Relaxed structures from a DFT study of these cases:
- a 2-atom Al cluster on bare cubic TaN(100), distorted
- a single Al adatom on bare cubic TaN(100), distorted
- a 3-atom Al cluster on bare cubic TaN(100), distorted
- a 4-atom Al cluster on bare cubic TaN(100), distorted
- a 5-atom Al cluster on bare cubic TaN(100), distorted
- a 6-atom Al cluster on bare cubic TaN(100), distorted

They can include metastable forms and reference structures, such as a clean host or a free molecule. Learned potentials proposed many of the starting structures, and made any amorphous part.

A slab (Al6N48Ta48), relaxed in PBEsol with the first 32 atoms held:
102
Lattice="12.4087 0 0 0 12.4087 0 0 0 23.4" pbc="T T F"
N 0 0 2
N 3.102 0 2
N 6.204 0 2
N 9.307 0 2
Ta 1.551 1.551 2
Ta 4.653 1.551 2
Ta 7.755 1.551 2
Ta 10.858 1.551 2
N 0 3.102 2
N 3.102 3.102 2
N 6.204 3.102 2
N 9.307 3.102 2
Ta 1.551 4.653 2
Ta 4.653 4.653 2
Ta 7.755 4.653 2
Ta 10.858 4.653 2
N 0 6.204 2
N 3.102 6.204 2
N 6.204 6.204 2
N 9.307 6.204 2
Ta 1.551 7.755 2
Ta 4.653 7.755 2
Ta 7.755 7.755 2
Ta 10.858 7.755 2
N 0 9.306 2
N 3.102 9.306 2
N 6.204 9.306 2
N 9.307 9.306 2
Ta 1.551 10.858 2
Ta 4.653 10.858 2
Ta 7.755 10.858 2
Ta 10.858 10.858 2
Ta 0.173 0.006 4.146
Ta 6.36 0.001 4.15
N 4.679 1.382 4.116
N 10.882 1.381 4.099
N 1.549 1.724 4.113
N 7.761 1.713 4.098
Ta 6.071 3.114 4.142
N 1.565 4.467 4.114
N 7.767 4.509 4.08
N 4.671 4.816 4.109
N 10.86 4.828 4.098
Ta 0.158 6.185 4.117
Ta 6.371 6.21 4.131
N 4.652 7.586 4.108
N 10.886 7.59 4.108
N 1.553 7.91 4.114
N 7.761 7.936 4.107
N 1.558 10.696 4.114
N 7.766 10.69 4.121
N 4.661 11.02 4.125
N 10.878 11.029 4.119
Ta 2.988 0.014 4.187
Ta 9.197 0.02 4.208
Ta 3.239 3.097 4.226
Ta 9.456 3.118 4.151
Ta 12.268 3.114 4.178
Ta 2.97 6.186 4.198
Ta 9.182 6.211 4.185
Ta 3.222 9.293 4.215
Ta 6.067 9.293 4.166
Ta 9.441 9.302 4.215
Ta 12.268 9.3 4.151
Ta 1.611 1.507 6.198
N 12.405 6.233 6.224
Ta 7.837 7.788 6.243
Ta 1.629 10.835 6.205
Ta 4.598 10.828 6.217
Ta 7.806 10.853 6.2
Ta 10.824 10.856 6.201
Ta 7.785 1.398 6.261
Ta 4.591 1.59 6.273
Ta 10.809 1.586 6.274
N 6.266 3.141 6.264
N 9.197 3.117 6.285
Ta 10.94 4.479 6.281
Ta 1.602 4.606 6.259
Ta 4.502 4.572 6.273
Ta 7.82 4.823 6.333
N 6.162 6.23 6.28
Ta 1.665 7.794 6.264
Ta 4.612 7.86 6.265
Ta 10.814 7.91 6.264
N 0.067 2.994 6.42
N 3.11 6.207 6.436
N 9.454 6.234 6.373
N 6.219 9.33 6.44
N 0.023 9.366 6.424
N 0.021 12.395 6.413
N 6.185 12.361 6.407
N 9.342 12.359 6.544
N 3.032 3.055 6.607
N 9.289 9.368 6.606
N 3.132 12.397 6.585
N 3.101 9.336 6.682
Al 0.081 6.209 8.19
Al 9.25 3.061 8.296
Al 6.24 3.156 8.253
Al 5.855 6.108 8.267
Al 9.782 6.022 8.356
Al 7.785 4.945 9.524

A slab (Al6N48Ta48, net moment 0.1 μB), relaxed in r2SCAN+rVV10 with the first 32 atoms held:
102
Lattice="12.4087 0 0 0 12.4087 0 0 0 23.4" pbc="T T F"
N 0 0 2
N 3.102 0 2
N 6.204 0 2
N 9.307 0 2
Ta 1.551 1.551 2
Ta 4.653 1.551 2
Ta 7.755 1.551 2
Ta 10.858 1.551 2
N 0 3.102 2
N 3.102 3.102 2
N 6.204 3.102 2
N 9.307 3.102 2
Ta 1.551 4.653 2
Ta 4.653 4.653 2
Ta 7.755 4.653 2
Ta 10.858 4.653 2
N 0 6.204 2
N 3.102 6.204 2
N 6.204 6.204 2
N 9.307 6.204 2
Ta 1.551 7.755 2
Ta 4.653 7.755 2
Ta 7.755 7.755 2
Ta 10.858 7.755 2
N 0 9.306 2
N 3.102 9.306 2
N 6.204 9.306 2
N 9.307 9.306 2
Ta 1.551 10.858 2
Ta 4.653 10.858 2
Ta 7.755 10.858 2
Ta 10.858 10.858 2
Ta 9.104 0.01 4.15
N 4.664 1.394 4.142
N 10.848 1.365 4.104
Ta 3.266 3.092 4.134
N 1.57 4.482 4.131
N 7.827 4.473 4.117
N 4.626 4.822 4.127
N 10.86 4.838 4.128
Ta 2.945 6.231 4.127
Ta 6.371 6.174 4.147
N 4.673 7.589 4.089
N 10.902 7.562 4.133
N 1.528 7.935 4.129
N 7.72 7.915 4.084
Ta 6.022 9.33 4.126
Ta 9.486 9.272 4.098
N 1.54 10.692 4.117
N 7.793 10.671 4.092
N 4.614 11.044 4.147
N 10.823 11.03 4.126
Ta 2.933 12.407 4.111
N 1.553 1.723 4.153
N 7.769 1.744 4.153
Ta 9.5 3.111 4.151
Ta 12.294 3.104 4.214
Ta 9.155 6.223 4.2
Ta 3.271 9.302 4.154
Ta 6.324 12.403 4.225
Ta 0.12 0 4.254
Ta 6.109 3.131 4.28
Ta 0.152 6.203 4.282
Ta 12.251 9.315 4.254
Ta 7.705 1.605 6.222
Ta 10.889 1.559 6.202
Ta 10.902 4.611 6.213
N 6.407 9.232 6.242
N 9.298 9.351 6.214
N 3.143 12.393 6.228
Ta 1.413 1.458 6.331
Ta 4.718 1.664 6.295
N 3.074 3.108 6.347
Ta 4.74 4.522 6.278
Ta 7.648 4.612 6.325
Ta 1.467 4.742 6.31
N 3.16 6.249 6.258
N 6.138 6.264 6.283
Ta 7.93 7.602 6.293
Ta 1.38 7.669 6.295
Ta 10.904 7.721 6.293
Ta 4.684 7.956 6.317
N 2.981 9.377 6.259
Ta 10.927 10.861 6.297
Ta 1.386 10.986 6.304
Ta 7.659 10.978 6.271
N 9.28 0.067 6.386
N 9.367 6.05 6.43
Ta 4.834 10.834 6.395
N 6.196 0.113 6.522
N 9.314 3.095 6.473
N 0.003 9.306 6.541
N 0.035 3.088 6.614
N 12.254 0.033 6.706
N 12.3 6.157 6.693
N 6.237 3.053 6.754
Al 3.215 6.342 8.232
Al 6.431 9.2 8.23
Al 9.275 9.348 8.196
Al 3.124 9.414 8.206
Al 3.139 12.357 8.214
Al 6.108 6.325 8.273

A slab (Al6N48Ta48), relaxed in RPBE with the first 32 atoms held:
102
Lattice="12.4087 0 0 0 12.4087 0 0 0 23.4" pbc="T T F"
N 0 0 2
N 3.102 0 2
N 6.204 0 2
N 9.307 0 2
Ta 1.551 1.551 2
Ta 4.653 1.551 2
Ta 7.755 1.551 2
Ta 10.858 1.551 2
N 0 3.102 2
N 3.102 3.102 2
N 6.204 3.102 2
N 9.307 3.102 2
Ta 1.551 4.653 2
Ta 4.653 4.653 2
Ta 7.755 4.653 2
Ta 10.858 4.653 2
N 0 6.204 2
N 3.102 6.204 2
N 6.204 6.204 2
N 9.307 6.204 2
Ta 1.551 7.755 2
Ta 4.653 7.755 2
Ta 7.755 7.755 2
Ta 10.858 7.755 2
N 0 9.306 2
N 3.102 9.306 2
N 6.204 9.306 2
N 9.307 9.306 2
Ta 1.551 10.858 2
Ta 4.653 10.858 2
Ta 7.755 10.858 2
Ta 10.858 10.858 2
N 7.769 4.495 4.144
N 4.652 7.595 4.126
N 7.738 7.908 4.138
N 1.542 10.687 4.148
Ta 9.153 0.015 4.181
N 4.634 1.398 4.19
N 10.857 1.399 4.166
N 1.554 1.709 4.17
N 7.74 1.719 4.181
Ta 3.239 3.105 4.234
Ta 9.439 3.111 4.185
Ta 12.326 3.103 4.25
N 1.566 4.506 4.169
N 4.64 4.819 4.156
N 10.861 4.812 4.157
Ta 2.949 6.224 4.176
Ta 6.344 6.202 4.197
Ta 9.17 6.214 4.224
N 10.872 7.592 4.18
N 1.542 7.931 4.151
Ta 3.265 9.308 4.191
Ta 6.05 9.322 4.174
Ta 9.441 9.285 4.158
N 7.767 10.707 4.152
N 4.615 11.029 4.198
N 10.833 11.014 4.174
Ta 2.93 12.407 4.156
Ta 6.09 3.121 4.318
Ta 0.132 6.212 4.302
Ta 12.275 9.31 4.33
Ta 0.108 12.405 4.279
Ta 6.29 12.407 4.289
Ta 7.728 1.604 6.302
Ta 10.918 1.609 6.316
Ta 10.925 4.561 6.311
N 6.389 9.266 6.339
N 9.272 9.322 6.313
N 3.1 12.374 6.327
Ta 1.447 1.584 6.394
Ta 4.706 1.594 6.381
Ta 4.675 4.511 6.353
Ta 1.446 4.611 6.383
Ta 7.691 4.662 6.387
N 3.118 6.222 6.363
N 6.098 6.203 6.389
Ta 7.848 7.577 6.409
Ta 1.415 7.709 6.354
Ta 10.909 7.766 6.381
Ta 4.713 7.901 6.363
N 3.045 9.371 6.359
Ta 10.919 10.831 6.381
Ta 1.402 10.908 6.365
Ta 7.692 10.994 6.368
N 9.313 0.067 6.464
N 3.068 3.078 6.538
N 9.393 6.095 6.488
Ta 4.84 10.878 6.475
N 9.307 3.101 6.603
N 12.313 0.03 6.714
N 6.231 0.114 6.679
N 12.342 6.169 6.712
N 0.007 9.301 6.713
N 6.221 3.075 6.791
N 12.394 3.088 6.959
Al 3.21 6.374 8.404
Al 6.369 9.213 8.408
Al 9.229 9.336 8.357
Al 3.231 9.386 8.389
Al 3.079 12.32 8.382
Al 6.096 6.307 8.461

A slab (Al6N48Ta48, net moment 0.3 μB), relaxed in r2SCAN+rVV10 with the first 32 atoms held:
102
Lattice="12.4087 0 0 0 12.4087 0 0 0 23.4" pbc="T T F"
N 0 0 2
N 3.102 0 2
N 6.204 0 2
N 9.307 0 2
Ta 1.551 1.551 2
Ta 4.653 1.551 2
Ta 7.755 1.551 2
Ta 10.858 1.551 2
N 0 3.102 2
N 3.102 3.102 2
N 6.204 3.102 2
N 9.307 3.102 2
Ta 1.551 4.653 2
Ta 4.653 4.653 2
Ta 7.755 4.653 2
Ta 10.858 4.653 2
N 0 6.204 2
N 3.102 6.204 2
N 6.204 6.204 2
N 9.307 6.204 2
Ta 1.551 7.755 2
Ta 4.653 7.755 2
Ta 7.755 7.755 2
Ta 10.858 7.755 2
N 0 9.306 2
N 3.102 9.306 2
N 6.204 9.306 2
N 9.307 9.306 2
Ta 1.551 10.858 2
Ta 4.653 10.858 2
Ta 7.755 10.858 2
Ta 10.858 10.858 2
N 4.618 1.332 4.094
N 10.845 1.38 4.108
N 1.602 1.74 4.11
N 7.842 1.733 4.085
Ta 6.077 3.048 4.142
Ta 9.512 3.146 4.114
N 1.617 4.462 4.137
N 7.769 4.491 4.068
N 4.717 4.814 4.109
N 10.866 4.855 4.136
Ta 0.175 6.16 4.121
Ta 6.415 6.207 4.138
N 4.666 7.56 4.122
N 10.882 7.585 4.121
N 1.516 7.913 4.108
N 7.723 7.95 4.1
Ta 12.208 9.306 4.125
N 1.496 10.679 4.099
N 7.668 10.689 4.099
Ta 0.173 0.037 4.158
Ta 6.361 0.034 4.186
Ta 3.295 3.096 4.228
Ta 2.972 6.199 4.192
Ta 9.175 6.229 4.216
Ta 3.203 9.294 4.223
Ta 6.005 9.29 4.173
Ta 9.396 9.324 4.202
N 4.672 11.037 4.163
N 10.901 11.06 4.153
Ta 2.954 12.402 4.208
Ta 9.144 12.394 4.169
Ta 12.308 3.114 4.252
Ta 1.622 1.47 6.201
N 12.384 6.317 6.226
Ta 7.868 7.912 6.235
Ta 1.635 10.81 6.2
Ta 4.565 10.791 6.249
Ta 7.859 10.777 6.208
Ta 10.743 10.817 6.233
Ta 7.619 1.446 6.259
Ta 4.724 1.635 6.321
Ta 10.941 1.67 6.299
N 9.275 3.127 6.251
N 6.336 3.233 6.258
Ta 4.553 4.525 6.293
Ta 11.062 4.513 6.323
Ta 1.476 4.58 6.308
Ta 7.845 4.819 6.347
N 6.222 6.277 6.29
Ta 1.703 7.793 6.282
Ta 4.564 7.857 6.293
Ta 10.74 7.955 6.295
N 9.307 0.024 6.425
N 3.113 6.139 6.403
N 9.428 6.26 6.446
N 6.191 9.323 6.448
N 12.405 9.368 6.371
N 6.18 12.285 6.406
N 12.406 12.38 6.423
N 3.035 3.072 6.536
N 3.155 0.004 6.566
N 0.143 2.965 6.595
N 3.075 9.338 6.791
N 9.292 9.39 6.934
Al 0.107 6.289 8.194
Al 9.245 3.017 8.251
Al 6.26 3.15 8.274
Al 5.88 6.084 8.256
Al 9.84 5.902 8.395
Al 7.805 4.919 9.521

A slab (Al6N48Ta48), relaxed in RPBE with the first 32 atoms held:
102
Lattice="12.4087 0 0 0 12.4087 0 0 0 23.4" pbc="T T F"
N 0 0 2
N 3.102 0 2
N 6.204 0 2
N 9.307 0 2
Ta 1.551 1.551 2
Ta 4.653 1.551 2
Ta 7.755 1.551 2
Ta 10.858 1.551 2
N 0 3.102 2
N 3.102 3.102 2
N 6.204 3.102 2
N 9.307 3.102 2
Ta 1.551 4.653 2
Ta 4.653 4.653 2
Ta 7.755 4.653 2
Ta 10.858 4.653 2
N 0 6.204 2
N 3.102 6.204 2
N 6.204 6.204 2
N 9.307 6.204 2
Ta 1.551 7.755 2
Ta 4.653 7.755 2
Ta 7.755 7.755 2
Ta 10.858 7.755 2
N 0 9.306 2
N 3.102 9.306 2
N 6.204 9.306 2
N 9.307 9.306 2
Ta 1.551 10.858 2
Ta 4.653 10.858 2
Ta 7.755 10.858 2
Ta 10.858 10.858 2
N 10.892 1.382 4.142
N 7.76 1.703 4.134
N 7.773 4.508 4.114
N 10.843 4.828 4.139
N 7.752 7.931 4.139
Ta 0.169 -0.001 4.187
N 4.675 1.392 4.18
N 1.541 1.721 4.162
Ta 6.075 3.11 4.173
Ta 9.453 3.106 4.199
Ta 12.271 3.124 4.246
N 1.565 4.48 4.16
N 4.666 4.803 4.158
Ta 0.142 6.184 4.158
Ta 6.363 6.206 4.175
N 4.656 7.594 4.16
N 10.871 7.598 4.165
N 1.535 7.894 4.16
Ta 6.068 9.296 4.231
Ta 12.265 9.304 4.184
N 1.548 10.699 4.162
N 7.758 10.703 4.172
N 4.656 11.008 4.184
N 10.873 11.024 4.181
Ta 6.347 12.404 4.19
Ta 2.997 0.012 4.25
Ta 9.205 0.018 4.297
Ta 3.221 3.092 4.323
Ta 2.978 6.191 4.257
Ta 9.178 6.218 4.259
Ta 3.19 9.292 4.278
Ta 9.418 9.309 4.286
Ta 1.61 1.5 6.299
N 6.259 3.135 6.338
N 12.402 6.249 6.305
Ta 7.824 7.838 6.326
Ta 1.649 10.815 6.317
Ta 4.573 10.805 6.339
Ta 7.82 10.816 6.312
Ta 10.791 10.834 6.317
Ta 7.78 1.406 6.362
Ta 4.57 1.604 6.402
Ta 10.786 1.582 6.39
N 9.198 3.122 6.384
Ta 10.93 4.498 6.382
Ta 1.579 4.582 6.369
Ta 4.502 4.566 6.382
N 6.163 6.234 6.369
Ta 1.678 7.839 6.377
Ta 4.584 7.871 6.389
Ta 10.781 7.906 6.373
N 0.044 2.98 6.538
Ta 7.817 4.802 6.454
N 3.087 6.204 6.533
N 9.413 6.254 6.538
N 0.012 9.36 6.513
N 0.009 12.387 6.482
N 6.182 12.361 6.471
N 6.202 9.335 6.58
N 9.329 12.351 6.699
N 3.01 3.059 6.795
N 3.13 12.402 6.755
N 9.288 9.354 6.899
N 3.098 9.344 6.978
Al 0.115 6.204 8.328
Al 6.242 3.122 8.404
Al 5.833 6.08 8.424
Al 9.235 3.022 8.466
Al 9.83 5.921 8.57
Al 7.769 4.928 9.743
